Relaxed structures from a DFT study of interstitial N in a stack of monoclinic HfO2(001) between TaC(001) electrodes

They can include metastable forms and reference structures, such as a clean host or a free molecule. Learned potentials proposed many of the starting structures, and made any amorphous part.

A periodic cell (C65Hf60NO120Ta65), relaxed in r2SCAN:
311
Lattice="11.465 0 0 0.1213 11.555 0 0.0955 0.932 28.1631" pbc="T T T"
Ta 11.38 0.465 0.041
C 10.903 2.696 0.037
C 3.859 3.533 0.011
C 8.333 4.484 -0.003
C 1.24 5.345 0.006
Ta 3.392 5.7 0.037
Ta 5.189 8.544 0.027
Ta 9.788 9.366 0.016
C 9.177 0.042 0.068
Ta 4.266 1.315 0.076
Ta 8.799 2.316 0.105
Ta 1.619 3.126 0.093
Ta 6.099 3.928 0.082
Ta 7.974 6.632 0.056
Ta 0.88 7.559 0.053
C 4.881 10.686 0.09
Ta 7.133 11.192 0.089
Ta 10.531 4.956 0.203
Ta 5.644 6.221 2.134
C 11.374 0.463 2.223
Ta 2.103 0.89 2.229
C 4.32 1.337 2.224
Ta 6.56 1.796 2.196
C 1.681 3.117 2.233
Ta 3.907 3.564 2.241
C 6.096 4.009 2.241
C 10.525 4.915 2.248
C 3.481 5.786 2.207
C 7.891 6.691 2.204
Ta 10.121 7.194 2.241
C 0.862 7.573 2.219
Ta 3.063 8.016 2.212
C 5.287 8.461 2.198
Ta 7.515 8.905 2.162
C 9.701 9.362 2.213
Ta 0.436 9.818 2.236
C 2.656 10.232 2.205
C 7.084 11.124 2.246
Ta 9.317 11.547 2.25
C 8.745 2.241 2.265
Ta 10.918 2.632 2.268
Ta 8.26 4.484 2.275
Ta 1.327 5.353 2.256
Ta 4.861 10.669 2.254
Ta 11.383 0.47 4.443
C 2.113 0.898 4.444
Ta 4.341 1.339 4.44
Ta 8.728 2.246 4.445
Ta 1.663 3.122 4.441
C 3.897 3.56 4.441
Ta 6.117 4.012 4.439
C 8.321 4.461 4.449
Ta 3.495 5.795 4.425
C 5.689 6.232 4.427
Ta 7.892 6.681 4.434
C 3.071 8.008 4.413
Ta 5.299 8.456 4.446
C 7.494 8.9 4.435
C 0.457 9.793 4.436
C 4.865 10.676 4.437
C 6.532 1.789 4.458
C 10.948 2.68 4.508
Ta 10.533 4.904 4.469
C 1.268 5.34 4.457
C 10.111 7.124 4.452
Ta 0.853 7.559 4.469
Ta 9.692 9.338 4.458
Ta 2.66 10.223 4.46
Ta 7.072 11.125 4.465
C 9.29 11.578 4.503
Ta 2.13 0.976 6.638
Ta 3.893 3.612 6.643
Ta 8.298 4.448 6.62
C 7.901 6.671 6.645
Ta 3.077 7.932 6.606
C 5.291 8.452 6.646
C 9.699 9.354 6.646
Ta 0.389 9.806 6.635
Ta 4.908 10.651 6.631
C 11.397 0.447 6.706
C 4.317 1.348 6.653
Ta 6.543 1.789 6.726
C 8.74 2.244 6.698
C 1.69 3.126 6.696
C 6.102 4.009 6.654
C 10.535 4.893 6.689
Ta 1.326 5.31 6.663
C 3.485 5.78 6.663
Ta 5.667 6.236 6.709
Ta 10.096 7.144 6.679
C 0.856 7.557 6.652
Ta 7.529 8.921 6.715
C 2.663 10.218 6.661
C 7.084 11.132 6.66
Ta 10.937 2.631 6.776
Ta 9.286 11.581 6.777
Ta 2.705 10.138 8.722
Ta 4.249 1.317 8.821
C 3.884 3.559 8.848
Ta 6.074 3.963 8.822
C 8.306 4.45 8.828
Ta 10.547 4.973 8.795
Ta 7.9 6.553 8.816
Ta 0.884 7.564 8.8
C 3.068 7.97 8.826
Ta 5.26 8.489 8.791
Ta 9.736 9.198 8.788
Ta 6.904 11.19 8.797
Ta 0.088 0.364 8.906
C 2.17 0.898 8.887
C 6.507 1.81 8.944
Ta 8.778 2.319 8.909
Ta 1.673 3.179 8.908
Ta 3.448 5.8 8.876
C 7.506 8.965 8.945
C 0.464 9.774 8.863
C 4.824 10.649 8.924
C 9.308 11.543 8.949
C 1.28 5.343 8.95
C 5.694 6.208 8.973
C 10.066 7.085 8.987
C 10.941 2.747 9.133
N 9.75 0.406 10.113
O 4.409 1.439 10.936
O 7.841 6.57 10.911
O 0.32 7.612 10.876
O 5.691 8.379 10.947
O 8.349 2.547 11.042
O 3.728 5.685 11.036
O 9.689 9.419 10.953
O 7.1 11.336 11.033
O 1.048 11.597 11.012
Hf 6.414 1.85 11.14
O 1.79 2.982 11.106
O 6.027 3.998 11.119
Hf 5.801 6.017 11.152
Hf 7.553 9.397 11.156
O 2.936 8.839 11.252
Hf 10.157 3.078 11.469
O 10.327 5.09 11.461
Hf 9.816 7.067 11.453
Hf 2.572 1.077 11.681
Hf 10.82 11.019 11.827
Hf 2.678 4.429 12.244
Hf 1.533 8.036 12.299
Hf 4.503 9.127 12.407
O 10.531 1.372 12.529
O 8.404 8.265 12.633
O 3.654 10.961 12.647
O 1.738 6.111 12.813
O 3.261 2.556 13.19
O 5.401 7.248 13.217
O 0.737 9.717 13.157
O 6.374 9.825 13.31
O 10.978 7.37 13.442
O 1.555 0.7 13.538
O 6.006 1.571 13.519
O 9.13 3.161 13.495
O 4.197 4.865 13.648
O 1.063 3.939 13.777
O 10.002 10.831 13.768
O 8.068 6.11 13.938
O 3.195 8.509 13.882
Hf 7.264 7.921 14.235
Hf 9.54 1.308 14.348
Hf 4.918 3.113 14.413
Hf 0.401 5.79 14.447
Hf 2.459 10.589 14.368
Hf 10.793 9.151 14.736
Hf 6.247 11.374 14.69
Hf 1.681 2.299 14.769
Hf 4.103 6.674 14.814
Hf 8.474 4.477 14.871
O 11.182 1.827 15.246
O 6.53 4.016 15.23
O 8.88 8.66 15.245
O 4.297 11.087 15.185
O 2.062 6.36 15.326
O 8.13 11.793 15.502
O 10.445 4.809 15.669
O 1.252 9.454 15.742
O 3.556 2.512 15.784
O 5.944 7.047 15.803
O 6.595 9.617 16.018
O 8.894 2.597 16.079
O 11.252 7.262 16.09
O 2.076 11.907 16.072
O 4.313 5.036 16.242
O 5.772 1.093 16.409
O 3.647 7.921 16.528
O 10.46 10.256 16.51
O 1.29 3.354 16.59
O 8.194 5.494 16.73
Hf 8.473 9.818 16.948
Hf 3.822 0.595 17.014
Hf 10.749 2.943 17.025
Hf 1.659 7.569 17.026
Hf 6.178 5.229 17.104
Hf 7.523 1.619 17.32
Hf 9.929 6.277 17.427
Hf 5.364 8.546 17.395
Hf 0.762 10.858 17.392
Hf 3.016 3.98 17.474
O 11.215 1.121 17.787
O 8.971 8.049 17.82
O 4.459 10.369 17.811
O 6.661 3.411 17.866
O 2.145 5.809 17.917
O 8.551 11.513 18.245
O 3.87 2.243 18.365
O 10.82 4.586 18.365
O 6.251 6.863 18.441
O 1.692 9.189 18.385
O 7.038 9.427 18.649
O 2.465 11.718 18.627
O 9.27 2.515 18.654
O 0.133 7.139 18.735
O 4.749 4.773 18.832
O 6.458 1.26 19.159
O 4.275 8.213 19.214
O 11.201 10.545 19.224
O 1.941 3.645 19.263
O 8.899 5.961 19.337
Hf 10.113 0.787 19.578
Hf 3.351 10.03 19.619
Hf 5.626 3.071 19.69
Hf 1.06 5.464 19.681
Hf 7.924 7.75 19.672
Hf 2.378 1.789 19.985
Hf 9.347 4.125 20.028
Hf 7.088 11.046 20.013
Hf 4.804 6.471 20.122
Hf 0.169 8.763 20.099
O 0.371 1.487 20.391
O 9.636 8.538 20.398
O 5.093 10.715 20.434
O 7.366 3.689 20.547
O 2.814 6.067 20.542
O 4.256 2.09 20.937
O 8.957 11.306 20.892
O 11.222 4.393 20.984
O 2.075 9.033 21.049
O 6.69 6.689 21.086
O 9.579 2.216 21.244
O 2.788 11.494 21.199
O 7.341 9.195 21.28
O 0.558 6.841 21.379
O 5.16 4.488 21.546
O 2.003 2.806 21.838
O 4.398 7.616 21.835
O 6.719 12.2 21.866
O 9.024 4.956 21.977
O 11.247 9.756 21.975
Hf 4.708 11.81 22.195
Hf 11.458 2.484 22.253
Hf 2.453 7.185 22.318
Hf 9.197 9.501 22.271
Hf 7.073 4.752 22.383
Hf 8.301 1.438 22.622
Hf 3.665 3.481 22.622
Hf 10.794 5.723 22.71
Hf 1.549 10.54 22.673
O 9.645 7.479 22.799
Hf 6.142 8.156 22.767
O 3.121 5.43 23.147
O 0.604 12.298 23.101
O 5.294 10.09 23.182
O 4.532 1.869 23.517
O 7.247 3.043 23.495
O 9.148 11.297 23.468
O 0.22 4.045 23.569
O 6.929 6.345 23.72
O 2.42 8.84 23.723
O 3.234 11.418 23.7
O 9.938 2.153 23.854
O 7.838 9.001 23.887
O 1.028 6.666 24.051
O 4.96 7.916 24.423
O 2.777 3.331 24.533
O 9.815 5.39 24.616
Hf 8.801 7.123 24.64
O 0.588 10.345 24.596
Hf 4.062 9.768 24.803
Hf 10.697 11.813 24.812
Hf 2.249 5.236 25.03
Hf 3.249 1.454 25.176
Hf 0.684 8.441 25.152
O 10.298 8.172 25.285
Hf 10.62 3.545 25.412
Hf 6.783 2.704 25.918
Hf 5.682 6.671 25.879
Hf 7.625 10.142 25.874
O 7.25 12.151 25.935
O 11.373 1.651 25.998
O 6.202 4.747 25.998
O 3.605 6.32 25.998
O 4.77 2.124 26.125
O 8.768 3.147 26.129
O 0.913 4.346 26.135
O 7.562 7.731 26.107
O 5.589 9.789 26.077
O 9.63 10.637 26.061
O 3.119 11.171 26.086
C 2.221 1.851 28.012
C 6.65 2.714 28.126
C 5.738 7.117 28.064
C 10.203 8.06 28.145
C 3.177 8.941 28.062
C 7.607 9.888 28.077
C 0.557 10.74 28.101
Ta 2.727 11.18 28.151

A periodic cell (C65Hf60NO120Ta65), relaxed in r2SCAN:
311
Lattice="11.465 0 0 0.1213 11.555 0 0.0955 0.932 28.1631" pbc="T T T"
Ta 11.375 0.485 0.041
C 10.899 2.722 0.031
C 3.855 3.554 0.004
C 8.331 4.508 -0.002
C 1.235 5.369 0.006
Ta 3.395 5.713 0.04
Ta 5.182 8.569 0.027
Ta 9.785 9.384 0.025
C 9.174 0.069 0.068
Ta 4.266 1.347 0.075
Ta 8.797 2.329 0.095
Ta 1.614 3.148 0.088
Ta 6.11 3.948 0.082
Ta 7.965 6.662 0.053
Ta 0.885 7.589 0.059
C 4.88 10.707 0.088
Ta 7.131 11.211 0.088
Ta 10.523 4.984 0.202
Ta 5.641 6.243 2.133
C 11.373 0.484 2.224
Ta 2.098 0.926 2.226
C 4.318 1.364 2.224
Ta 6.563 1.826 2.192
C 1.675 3.144 2.234
Ta 3.906 3.591 2.239
C 6.094 4.034 2.244
C 10.522 4.938 2.245
C 3.478 5.812 2.21
C 7.887 6.714 2.208
C 0.861 7.594 2.217
Ta 3.065 8.037 2.212
C 5.284 8.487 2.199
Ta 7.505 8.923 2.157
C 9.699 9.385 2.21
Ta 0.439 9.851 2.242
C 2.654 10.259 2.204
C 7.081 11.151 2.243
C 8.74 2.264 2.262
Ta 10.911 2.644 2.257
Ta 8.258 4.508 2.269
Ta 1.329 5.372 2.258
Ta 10.116 7.222 2.254
Ta 4.856 10.7 2.251
Ta 9.315 11.564 2.256
Ta 11.385 0.5 4.439
C 2.111 0.928 4.441
Ta 4.335 1.367 4.436
Ta 1.653 3.15 4.449
C 3.895 3.588 4.441
Ta 6.116 4.043 4.44
C 8.316 4.492 4.445
Ta 3.496 5.823 4.422
C 5.688 6.263 4.43
Ta 7.883 6.713 4.445
C 3.07 8.035 4.413
Ta 5.295 8.487 4.445
C 7.492 8.93 4.439
Ta 9.69 9.361 4.437
C 0.454 9.823 4.44
C 4.861 10.706 4.438
C 6.527 1.819 4.451
Ta 8.733 2.276 4.468
C 10.946 2.71 4.5
Ta 10.524 4.931 4.472
C 1.264 5.369 4.458
C 10.109 7.156 4.456
Ta 0.854 7.586 4.461
Ta 2.657 10.252 4.456
Ta 7.068 11.151 4.462
C 9.288 11.603 4.5
Ta 2.142 0.999 6.636
Ta 3.873 3.644 6.643
Ta 8.29 4.507 6.622
C 7.895 6.72 6.643
Ta 3.071 7.958 6.607
C 5.289 8.481 6.65
Ta 0.379 9.84 6.632
Ta 4.926 10.67 6.632
C 11.392 0.495 6.712
C 4.315 1.375 6.652
Ta 6.523 1.818 6.713
C 8.737 2.282 6.671
C 1.688 3.149 6.695
C 6.091 4.047 6.651
C 10.527 4.94 6.691
Ta 1.317 5.327 6.669
C 3.482 5.811 6.668
Ta 5.66 6.278 6.711
Ta 10.11 7.15 6.666
C 0.853 7.59 6.654
Ta 7.539 8.957 6.733
C 9.702 9.367 6.673
C 2.664 10.246 6.655
C 7.084 11.162 6.655
Ta 10.943 2.704 6.792
Ta 9.274 11.592 6.75
Ta 2.689 10.165 8.707
Ta 4.263 1.322 8.824
Ta 8.663 2.466 8.808
Ta 6.032 4.007 8.813
Ta 10.552 4.961 8.844
Ta 7.924 6.616 8.806
Ta 0.867 7.573 8.81
C 3.069 7.995 8.823
Ta 5.258 8.52 8.8
C 0.512 9.78 8.837
Ta 6.924 11.218 8.798
Ta 0.086 0.44 8.913
C 2.171 0.928 8.89
C 6.486 1.851 8.93
Ta 1.718 3.186 8.902
C 3.871 3.586 8.864
C 8.3 4.526 8.855
Ta 3.439 5.837 8.882
C 10.065 7.151 8.93
Ta 9.81 9.395 8.877
C 4.827 10.676 8.925
C 9.246 11.655 8.928
C 1.272 5.36 8.964
C 5.693 6.247 8.977
C 7.526 9.025 8.965
C 10.886 2.673 9.163
N 9.945 11.418 10.052
O 4.423 1.447 10.943
O 7.842 6.618 10.915
O 0.335 7.568 10.88
O 8.436 2.377 10.964
O 3.74 5.68 11.046
O 5.695 8.384 10.954
O 9.718 9.157 11.024
O 7.107 11.321 11.033
O 1.073 11.565 11.006
Hf 6.44 1.852 11.124
O 1.747 2.961 11.116
O 6.083 4.008 11.125
Hf 5.811 6.027 11.16
Hf 7.554 9.367 11.167
O 10.319 5.042 11.283
O 2.959 8.778 11.268
Hf 10.227 3.012 11.381
Hf 9.8 7.049 11.507
Hf 2.585 1.054 11.679
Hf 10.874 10.908 11.837
Hf 2.683 4.401 12.232
Hf 1.555 7.979 12.297
Hf 4.511 9.108 12.427
O 10.495 1.273 12.465
O 3.648 10.936 12.642
O 8.369 8.254 12.69
O 1.738 6.063 12.824
O 3.257 2.532 13.186
O 5.405 7.222 13.222
O 0.751 9.651 13.159
O 6.361 9.81 13.33
O 10.962 7.3 13.445
O 1.549 0.665 13.532
O 6.007 1.557 13.523
O 9.152 3.129 13.465
O 4.194 4.84 13.645
O 1.054 3.901 13.773
O 10.027 10.772 13.778
O 8.071 6.079 13.935
O 3.203 8.482 13.9
Hf 9.546 1.268 14.311
Hf 7.255 7.899 14.27
Hf 4.916 3.096 14.418
Hf 2.461 10.559 14.373
Hf 0.411 5.745 14.467
Hf 6.249 11.364 14.686
Hf 1.68 2.265 14.763
Hf 8.48 4.436 14.849
Hf 4.104 6.644 14.819
Hf 10.794 9.103 14.755
O 11.177 1.794 15.226
O 6.536 3.986 15.225
O 4.295 11.064 15.184
O 2.069 6.33 15.334
O 8.891 8.609 15.273
O 8.137 11.765 15.483
O 10.444 4.772 15.667
O 1.255 9.423 15.747
O 3.554 2.478 15.782
O 5.936 7.009 15.814
O 6.602 9.577 16.018
O 8.895 2.567 16.065
O 11.259 7.226 16.096
O 2.074 11.879 16.07
O 4.319 4.992 16.234
O 5.777 1.062 16.416
O 3.65 7.891 16.538
O 10.464 10.219 16.517
O 1.287 3.33 16.58
O 8.197 5.467 16.719
Hf 3.822 0.57 17.014
Hf 10.744 2.916 17.013
Hf 1.663 7.544 17.035
Hf 8.475 9.79 16.954
Hf 6.184 5.203 17.102
Hf 7.53 1.597 17.314
Hf 9.922 6.25 17.427
Hf 5.365 8.52 17.401
Hf 0.763 10.833 17.393
Hf 3.015 3.952 17.471
O 11.215 1.097 17.78
O 8.976 8.025 17.833
O 4.461 10.345 17.811
O 6.667 3.387 17.863
O 2.15 5.783 17.919
O 8.554 11.492 18.24
O 3.871 2.22 18.362
O 10.819 4.561 18.36
O 6.255 6.838 18.444
O 1.696 9.167 18.389
O 9.27 2.492 18.648
O 2.467 11.697 18.626
O 0.139 7.116 18.738
O 7.041 9.406 18.652
O 4.752 4.752 18.828
O 6.464 1.242 19.159
O 4.28 8.193 19.22
O 11.204 10.526 19.225
O 1.94 3.623 19.258
O 8.898 5.938 19.335
Hf 10.117 0.767 19.576
Hf 3.356 10.011 19.621
Hf 5.633 3.052 19.688
Hf 1.064 5.444 19.681
Hf 7.929 7.731 19.676
Hf 2.38 1.77 19.984
Hf 9.349 4.104 20.025
Hf 7.092 11.03 20.012
Hf 4.809 6.448 20.125
Hf 0.172 8.743 20.101
O 0.372 1.471 20.391
O 9.641 8.518 20.402
O 5.096 10.703 20.434
O 2.817 6.049 20.544
O 7.368 3.673 20.55
O 4.258 2.08 20.934
O 8.961 11.286 20.886
O 11.223 4.379 20.981
O 2.079 9.018 21.05
O 6.695 6.673 21.088
O 9.58 2.202 21.244
O 2.792 11.481 21.198
O 7.344 9.182 21.28
O 0.562 6.828 21.38
O 5.163 4.482 21.541
O 2.005 2.797 21.834
O 4.404 7.602 21.835
O 6.725 12.192 21.864
O 9.026 4.949 21.973
O 11.252 9.748 21.973
Hf 4.712 11.804 22.192
Hf 11.46 2.477 22.252
Hf 2.457 7.179 22.317
Hf 9.2 9.498 22.27
Hf 7.076 4.753 22.381
Hf 8.299 1.439 22.627
Hf 3.666 3.476 22.616
Hf 10.794 5.716 22.71
Hf 1.55 10.533 22.672
O 9.653 7.476 22.804
Hf 6.144 8.153 22.768
O 3.132 5.426 23.148
O 0.608 12.293 23.103
O 5.297 10.087 23.181
O 4.538 1.867 23.512
O 7.247 3.044 23.5
O 9.155 11.297 23.465
O 0.221 4.04 23.567
O 6.935 6.347 23.718
O 2.424 8.837 23.722
O 3.238 11.417 23.698
O 9.94 2.153 23.855
O 7.845 9.004 23.884
O 1.037 6.661 24.051
O 4.965 7.922 24.424
O 2.778 3.329 24.527
O 9.82 5.392 24.614
Hf 8.804 7.127 24.643
O 0.586 10.338 24.595
Hf 4.062 9.772 24.804
Hf 10.701 11.814 24.813
Hf 2.262 5.238 25.03
Hf 3.257 1.457 25.17
Hf 0.691 8.436 25.152
O 10.306 8.165 25.297
Hf 10.626 3.551 25.414
Hf 6.783 2.718 25.912
Hf 5.682 6.685 25.885
Hf 7.625 10.155 25.874
O 7.252 12.166 25.927
O 11.372 1.656 25.999
O 6.204 4.762 25.997
O 3.603 6.341 25.997
O 4.77 2.141 26.122
O 8.768 3.164 26.125
O 0.923 4.351 26.133
O 7.563 7.749 26.104
O 5.589 9.804 26.076
O 9.632 10.645 26.065
O 3.117 11.183 26.085
C 2.218 1.872 28.014
C 6.65 2.733 28.123
C 5.737 7.139 28.064
C 3.176 8.964 28.064
C 7.605 9.909 28.076
C 0.557 10.76 28.1
C 10.198 8.083 28.151
Ta 2.724 11.21 28.152

A periodic cell (C65Hf60NO120Ta65), relaxed in r2SCAN:
311
Lattice="11.465 0 0 0.1213 11.555 0 0.0955 0.932 28.1631" pbc="T T T"
Ta 11.364 0.497 0.03
C 10.88 2.731 0.015
C 1.221 5.383 0.002
Ta 3.378 5.741 0.03
Ta 7.954 6.675 0.048
Ta 5.174 8.586 0.028
Ta 9.761 9.413 0.01
C 9.16 0.077 0.054
Ta 4.244 1.351 0.067
Ta 8.785 2.342 0.08
Ta 1.606 3.167 0.077
Ta 6.091 3.962 0.071
Ta 0.861 7.593 0.065
C 4.861 10.721 0.081
Ta 7.107 11.222 0.08
Ta 10.507 4.992 0.193
Ta 5.62 6.259 2.124
Ta 7.503 8.945 2.144
C 11.352 0.497 2.228
Ta 2.081 0.932 2.217
C 4.293 1.379 2.218
Ta 6.529 1.842 2.188
C 8.72 2.281 2.244
Ta 10.901 2.66 2.246
C 1.661 3.158 2.225
Ta 3.897 3.605 2.228
C 6.075 4.053 2.235
C 10.503 4.956 2.233
C 3.461 5.828 2.203
C 7.872 6.733 2.2
C 0.844 7.616 2.222
Ta 3.038 8.053 2.216
C 5.263 8.502 2.197
C 9.684 9.403 2.208
Ta 0.411 9.858 2.225
C 2.635 10.271 2.209
C 7.058 11.168 2.23
Ta 9.288 11.583 2.244
Ta 8.229 4.527 2.252
Ta 1.316 5.39 2.253
Ta 10.105 7.237 2.252
Ta 4.837 10.717 2.259
C 2.095 0.945 4.445
Ta 4.296 1.381 4.431
C 6.504 1.839 4.44
Ta 8.713 2.281 4.449
Ta 1.642 3.18 4.442
C 3.87 3.605 4.434
Ta 6.095 4.072 4.428
C 8.301 4.511 4.437
Ta 10.506 4.931 4.441
C 1.247 5.385 4.449
Ta 3.471 5.849 4.428
C 5.667 6.283 4.429
Ta 7.86 6.745 4.419
C 10.083 7.169 4.433
Ta 0.83 7.594 4.444
C 3.055 8.05 4.437
Ta 5.281 8.502 4.432
C 7.464 8.951 4.431
Ta 9.655 9.409 4.448
C 4.833 10.718 4.442
Ta 7.016 11.155 4.449
Ta 11.393 0.523 4.453
C 10.922 2.723 4.471
C 0.431 9.841 4.488
Ta 2.653 10.258 4.456
C 9.261 11.629 4.452
Ta 3.901 3.632 6.644
C 6.073 4.066 6.641
Ta 8.227 4.528 6.615
Ta 1.326 5.375 6.646
Ta 10.065 7.258 6.606
C 9.685 9.424 6.65
Ta 4.868 10.706 6.62
C 7.053 11.19 6.64
C 11.366 0.496 6.691
Ta 2.101 0.967 6.671
C 4.296 1.39 6.65
Ta 6.506 1.867 6.689
C 8.713 2.29 6.659
Ta 10.906 2.667 6.712
C 1.674 3.167 6.681
C 10.497 4.932 6.662
C 3.465 5.836 6.676
Ta 5.63 6.269 6.723
C 7.866 6.733 6.652
C 0.819 7.599 6.679
Ta 3.024 8.025 6.66
C 5.269 8.5 6.665
Ta 7.521 8.967 6.728
Ta 0.393 9.85 6.721
C 2.636 10.264 6.696
Ta 9.273 11.596 6.651
Ta 10.512 4.921 8.721
Ta 4.23 1.339 8.819
Ta 8.746 2.296 8.814
C 3.86 3.592 8.824
Ta 6.056 4.023 8.813
C 8.297 4.525 8.82
Ta 7.981 6.639 8.831
C 10.026 7.148 8.782
Ta 0.694 7.514 8.838
C 3.105 8.029 8.845
Ta 5.304 8.553 8.833
Ta 9.609 9.544 8.814
Ta 2.702 10.171 8.792
Ta 6.998 11.277 8.789
Ta 11.393 0.643 8.863
C 2.138 0.956 8.91
C 6.475 1.875 8.929
Ta 1.677 3.228 8.868
C 1.216 5.397 8.943
Ta 3.39 5.876 8.883
C 4.815 10.709 8.912
C 9.273 11.69 8.874
C 5.668 6.258 8.977
C 7.494 9.001 8.984
C 10.901 2.766 9.132
C 0.384 9.815 9.059
N 1.052 9.334 10.192
O 0.664 0.399 10.905
O 4.374 1.466 10.93
O 8.365 2.448 10.936
O 3.706 5.534 10.969
O 7.789 6.409 10.985
O 11.037 7.084 11.002
O 5.742 8.408 10.97
O 9.65 9.847 11.012
O 1.762 3.009 11.074
O 6.045 4.02 11.127
O 7.034 11.429 11.053
Hf 6.35 1.911 11.163
Hf 5.706 6.049 11.179
Hf 7.567 9.525 11.192
Hf 2.498 1.098 11.617
Hf 9.988 3.026 11.741
O 3.046 7.993 11.675
Hf 1.118 7.925 11.915
Hf 11.062 10.855 12.003
Hf 9.42 6.673 12.133
Hf 2.608 4.421 12.244
Hf 4.449 9.042 12.403
O 3.44 10.796 12.435
O 10.326 1.226 12.489
O 1.455 6.007 12.606
O 8.361 8.362 12.659
O 10.14 4.84 12.82
O 3.252 2.508 13.182
O 5.477 7.191 13.202
O 0.83 9.569 13.163
O 6.367 9.86 13.328
O 1.482 0.63 13.462
O 5.961 1.607 13.529
O 8.759 2.828 13.507
O 4.143 4.914 13.597
O 10.929 7.413 13.556
O 1.182 3.895 13.882
O 8.161 6.216 13.919
O 10.185 10.765 13.915
O 3.59 8.706 14.24
Hf 7.181 8.051 14.304
Hf 9.512 1.167 14.428
Hf 4.886 3.215 14.409
Hf 0.355 5.706 14.367
Hf 2.493 10.505 14.352
Hf 8.578 4.455 14.745
Hf 6.231 11.436 14.666
Hf 1.716 2.194 14.772
Hf 4.099 6.713 14.804
Hf 10.855 9.056 14.846
O 6.591 4.072 15.119
O 4.282 11.257 15.069
O 11.175 1.845 15.193
O 2.05 6.44 15.18
O 8.89 8.662 15.257
O 8.145 11.71 15.533
O 10.473 4.728 15.687
O 3.592 2.472 15.786
O 5.966 7.033 15.794
O 1.297 9.407 15.772
O 6.584 9.554 15.977
O 2.07 11.859 16.047
O 8.902 2.565 16.085
O 11.24 7.2 16.117
O 4.351 4.933 16.16
O 5.815 1 16.479
O 1.323 3.225 16.629
O 8.226 5.445 16.641
O 10.483 10.156 16.626
O 3.672 7.717 16.675
Hf 3.832 0.579 16.996
Hf 10.77 2.906 17.015
Hf 6.221 5.201 17.031
Hf 1.662 7.504 17.016
Hf 8.469 9.787 16.959
Hf 7.556 1.602 17.35
Hf 9.926 6.224 17.424
Hf 5.374 8.499 17.401
Hf 0.792 10.816 17.417
Hf 3.045 3.927 17.455
O 4.413 10.308 17.735
O 11.191 1.059 17.762
O 6.659 3.389 17.828
O 2.089 5.712 17.843
O 8.951 7.993 17.81
O 8.565 11.477 18.27
O 3.898 2.198 18.366
O 10.828 4.54 18.372
O 6.274 6.813 18.424
O 1.71 9.128 18.396
O 7.039 9.407 18.635
O 2.474 11.696 18.614
O 9.276 2.481 18.66
O 0.145 7.098 18.74
O 4.741 4.755 18.794
O 6.508 1.27 19.195
O 1.99 3.622 19.277
O 8.896 5.919 19.322
O 4.349 8.221 19.261
O 11.265 10.534 19.278
Hf 10.131 0.753 19.582
Hf 3.361 10.002 19.606
Hf 5.629 3.066 19.672
Hf 1.069 5.422 19.665
Hf 7.934 7.72 19.659
Hf 2.391 1.762 19.982
Hf 9.358 4.091 20.025
Hf 7.108 11.03 20.011
Hf 4.824 6.436 20.108
Hf 0.186 8.719 20.101
O 0.379 1.5 20.373
O 9.644 8.52 20.383
O 5.098 10.74 20.391
O 7.368 3.688 20.533
O 2.817 6.082 20.496
O 4.272 2.084 20.934
O 8.977 11.277 20.899
O 11.235 4.374 20.985
O 2.095 9.015 21.05
O 6.708 6.666 21.081
O 9.582 2.195 21.248
O 2.794 11.475 21.189
O 7.343 9.179 21.266
O 0.567 6.821 21.377
O 5.16 4.488 21.518
O 2.014 2.774 21.846
O 4.414 7.571 21.84
O 6.734 12.171 21.876
O 9.034 4.936 21.975
O 11.26 9.71 21.991
Hf 4.718 11.804 22.179
Hf 11.464 2.478 22.25
Hf 2.463 7.178 22.301
Hf 9.204 9.493 22.262
Hf 7.08 4.756 22.364
Hf 8.304 1.433 22.632
Hf 3.676 3.468 22.608
Hf 10.799 5.716 22.708
Hf 1.552 10.526 22.664
O 9.639 7.465 22.791
Hf 6.148 8.148 22.754
O 3.117 5.415 23.122
O 0.593 12.279 23.083
O 5.285 10.078 23.155
O 4.547 1.861 23.511
O 7.242 3.046 23.493
O 9.16 11.291 23.469
O 0.225 4.039 23.571
O 6.935 6.344 23.712
O 2.426 8.831 23.718
O 3.238 11.418 23.688
O 9.941 2.153 23.858
O 7.842 9.005 23.876
O 1.034 6.661 24.047
O 4.968 7.928 24.417
O 2.784 3.328 24.52
O 9.822 5.397 24.616
Hf 8.8 7.127 24.637
O 0.6 10.342 24.6
Hf 4.06 9.775 24.789
Hf 10.707 11.811 24.809
Hf 2.259 5.235 25.013
Hf 3.256 1.455 25.159
Hf 0.691 8.438 25.151
O 10.305 8.175 25.275
Hf 10.623 3.554 25.416
Hf 6.77 2.725 25.894
Hf 5.674 6.693 25.874
Hf 7.616 10.164 25.863
O 7.241 12.176 25.912
O 11.375 1.66 25.992
O 6.183 4.767 25.987
O 3.589 6.353 25.986
O 4.76 2.148 26.121
O 8.754 3.173 26.116
O 0.929 4.353 26.13
O 7.556 7.752 26.097
O 5.578 9.815 26.068
O 9.624 10.646 26.056
O 3.107 11.186 26.081
C 2.201 1.885 28.017
C 6.636 2.748 28.114
C 5.718 7.148 28.056
C 10.184 8.1 28.146
C 3.159 8.98 28.068
C 7.586 9.92 28.065
C 0.541 10.779 28.1
C 3.931 4.498 28.16
C 8.406 5.453 28.15
Ta 2.712 11.208 28.151
